Relaxed structures from a DFT study of perovskite SrTiO3 with 1 Sc for Ti and 1 interstitial H in 8 formula units; lowest arrangement found, stress-free

They can include metastable forms, forms that only their symmetry keeps from distorting, and reference structures, such as a clean host or a free molecule. Many lattices were held, and may come from another functional. Learned potentials proposed many of the starting structures, and made any amorphous part.

A crystal, started in the perovskite structure (1 H, 24 O, 1 Sc, 8 Sr and 7 Ti atoms), loosely relaxed in PBEsol with the lattice free:
41
Lattice="7.8019 -0.0069 -0.0012 -0.007 7.9864 -0.0025 -0.0011 -0.0025 7.7312" pbc="T T T"
O 5.967 6.012 0.04
O 2.339 2.017 0.122
Sr 0.002 3.981 0.062
Sr 3.867 4.018 0.067
O 1.787 6.001 0.057
Sr -0.003 7.921 0.068
Sr 3.878 7.898 0.059
O 7.733 1.99 1.601
O 3.878 5.994 1.861
O 1.943 0.013 1.978
O 5.808 0.027 1.952
Ti 1.989 1.903 2.017
Ti 5.897 1.907 2.042
O 1.914 4.036 1.977
O 5.827 4.025 1.953
Ti 1.907 5.91 1.967
Ti 5.852 5.902 1.962
O 7.772 6.018 2.098
O 3.874 2.016 2.492
O 1.495 2.007 3.831
O 6.22 1.994 3.877
Sr 7.793 3.984 3.912
Sr 3.859 4.216 3.887
O 2.042 6.001 3.894
O 5.712 6.006 3.895
Sr 3.88 7.73 3.884
Sr -0.007 7.922 3.915
H 3.977 1.992 4.175
O 3.94 2.006 5.19
O 7.764 5.995 5.708
O 5.814 0.023 5.841
Sc 1.91 1.984 5.841
O 5.819 4.017 5.832
O 1.938 4.065 5.845
O 1.941 7.916 5.848
Ti 5.898 1.891 5.912
Ti 5.841 5.887 5.856
Ti 1.907 5.984 5.859
O 3.894 5.99 5.951
O 7.702 1.994 6.211
O 5.388 2.008 7.72

A crystal, started in the perovskite structure (1 H, 24 O, 1 Sc, 8 Sr and 7 Ti atoms), loosely relaxed in PBEsol with the lattice free:
41
Lattice="7.9971 -0.0005 -0.0014 -0.0005 7.7266 -0.0066 -0.0014 -0.0066 7.8027" pbc="T T T"
O 5.977 1.815 0.039
O 2.029 2.389 0.039
Sr 0.028 3.926 0.027
Sr 4.102 3.92 0.033
O 6.008 5.937 0.041
Sr 0.032 7.706 0.017
Sr 4.088 7.707 0.014
O 2.002 5.514 0.116
O 2.021 0.104 1.577
O 5.994 3.882 1.84
Ti 2.123 1.926 1.876
Ti 6.12 1.946 1.964
O 3.976 1.992 1.985
O 7.985 1.976 1.959
Ti 2.112 5.776 1.994
O 3.999 5.815 1.997
Ti 6.102 5.784 1.972
O 7.973 5.826 1.992
O 5.989 0.024 2.104
O 1.997 3.907 2.396
O 2.004 6.433 3.837
H 2.012 0.407 3.892
O 1.992 1.422 3.92
O 6.01 2.059 3.928
Sr 4.105 3.853 3.942
Sr 7.99 3.852 3.944
O 6.009 5.692 3.915
Sr 4.256 7.69 3.931
Sr 7.801 7.672 3.946
O 1.993 3.792 5.428
O 6.001 0.023 5.768
Sc 2.027 5.834 5.844
Ti 6.117 1.938 5.912
O 3.996 1.968 5.885
O 7.974 1.956 5.911
O 4.087 5.805 5.865
Ti 6.02 5.774 5.904
O 7.937 5.811 5.863
Ti 2.133 1.965 5.967
O 6.004 3.864 6.025
O 2.006 0.125 6.287

A crystal, started in the perovskite structure (1 H, 24 O, 1 Sc, 8 Sr and 7 Ti atoms), relaxed in PBEsol with the lattice free:
41
Lattice="7.9286 0.0071 0.0037 0.0072 7.7699 0.0135 0.0036 0.0135 7.8356" pbc="T T T"
O 1.935 6.14 0.038
O 1.96 3.812 1.586
Ti 2.056 1.988 1.807
O 5.924 7.769 1.814
O 3.912 1.915 1.878
O 7.886 1.939 1.92
Ti 6.019 1.95 1.895
O 3.943 5.833 1.914
Ti 5.987 5.808 1.921
O 7.877 5.813 1.942
Ti 2.034 5.92 1.945
O 5.894 3.881 2.07
O 1.938 0.007 2.282
O 1.966 2.234 3.849
O 1.967 5.442 3.787
O 5.896 1.823 3.887
Sr 4.01 3.904 3.883
Sr 7.911 3.902 3.884
O 5.911 5.954 3.876
Sr 4.085 7.742 3.887
Sr 7.794 7.705 3.87
H 1.923 1.245 4.048
O 1.911 0.148 5.313
O 5.875 3.894 5.713
Ti 6.025 1.946 5.834
Ti 5.936 5.814 5.834
O 7.841 5.826 5.826
Sc 1.976 5.888 5.809
O 3.928 1.921 5.907
O 7.886 2.011 5.866
O 4.02 5.905 5.855
O 5.959 0.031 5.97
Ti 2.067 1.975 6.006
O 1.988 3.815 6.16
O 1.935 1.532 7.804
O 5.927 2.099 7.815
Sr 4.038 3.961 7.794
Sr 7.923 3.963 7.785
O 5.942 5.713 7.82
Sr 4.071 7.746 7.813
Sr 7.868 7.738 7.811

A crystal, started in the perovskite structure (1 H, 24 O, 1 Sc, 8 Sr and 7 Ti atoms), relaxed in r2SCAN+rVV10 with the lattice free:
41
Lattice="7.9339 0.0074 0.0019 0.0075 7.7886 0.0077 0.0019 0.0077 7.8524" pbc="T T T"
O 1.956 6.142 0.039
O 1.966 3.824 1.602
Ti 2.053 1.998 1.798
O 5.932 7.788 1.835
O 3.912 1.919 1.866
Ti 6.019 1.951 1.919
O 7.891 1.95 1.929
Ti 5.99 5.824 1.932
O 7.883 5.826 1.925
Ti 2.031 5.934 1.949
O 3.947 5.852 1.927
O 5.898 3.889 2.023
O 1.937 0.012 2.279
O 1.957 5.474 3.791
O 5.889 1.856 3.88
O 1.976 2.23 3.854
Sr 4.017 3.914 3.894
Sr 7.912 3.91 3.898
O 5.931 5.931 3.873
Sr 7.808 7.725 3.894
Sr 4.092 7.751 3.897
H 1.939 1.259 3.999
O 1.938 0.135 5.369
O 5.912 3.895 5.748
Sc 1.976 5.888 5.825
O 4.025 5.874 5.844
O 7.843 5.858 5.845
O 5.931 0.024 5.938
O 3.927 1.949 5.915
Ti 6.021 1.95 5.866
O 7.887 1.973 5.85
Ti 5.941 5.826 5.858
Ti 2.06 1.969 6.006
O 1.956 3.813 6.151
O 1.926 1.554 7.817
O 5.942 2.059 7.819
Sr 4.032 3.965 7.81
Sr 7.915 3.964 7.807
O 5.933 5.753 7.826
Sr 4.064 7.761 7.825
Sr 7.872 7.751 7.826

A crystal, started in the perovskite structure (1 H, 24 O, 1 Sc, 8 Sr and 7 Ti atoms), relaxed in LDA with the lattice free:
41
Lattice="7.8385 0.0035 0.0055 0.0037 7.6957 0.016 0.0054 0.016 7.7611" pbc="T T T"
O 1.917 6.097 0.034
O 1.939 3.785 1.566
Ti 2.006 1.961 1.802
O 5.858 7.692 1.783
O 3.882 1.903 1.88
Ti 5.926 1.93 1.888
O 7.812 1.911 1.883
Ti 1.979 5.85 1.927
O 3.91 5.768 1.889
Ti 5.891 5.752 1.911
O 7.802 5.76 1.93
O 5.844 3.84 2.063
O 1.929 0.01 2.267
O 5.853 1.79 3.846
O 1.933 2.218 3.816
O 1.96 5.38 3.756
O 5.842 5.907 3.839
Sr 7.698 7.635 3.832
Sr 3.953 3.856 3.85
Sr 7.811 3.865 3.855
Sr 4.029 7.666 3.85
H 1.902 1.223 4.035
O 1.893 0.15 5.237
O 5.81 3.854 5.64
O 3.894 1.898 5.829
Ti 5.935 1.93 5.791
O 7.813 1.993 5.832
Sc 1.952 5.838 5.754
Ti 5.868 5.761 5.788
O 7.758 5.764 5.764
O 3.974 5.856 5.806
O 5.902 0.028 5.924
Ti 2.019 1.963 5.949
O 1.978 3.788 6.114
O 1.938 1.509 7.732
O 5.85 2.093 7.738
Sr 3.98 3.922 7.726
Sr 7.822 3.923 7.721
O 5.886 5.643 7.744
Sr 4.013 7.673 7.745
Sr 7.772 7.669 7.746
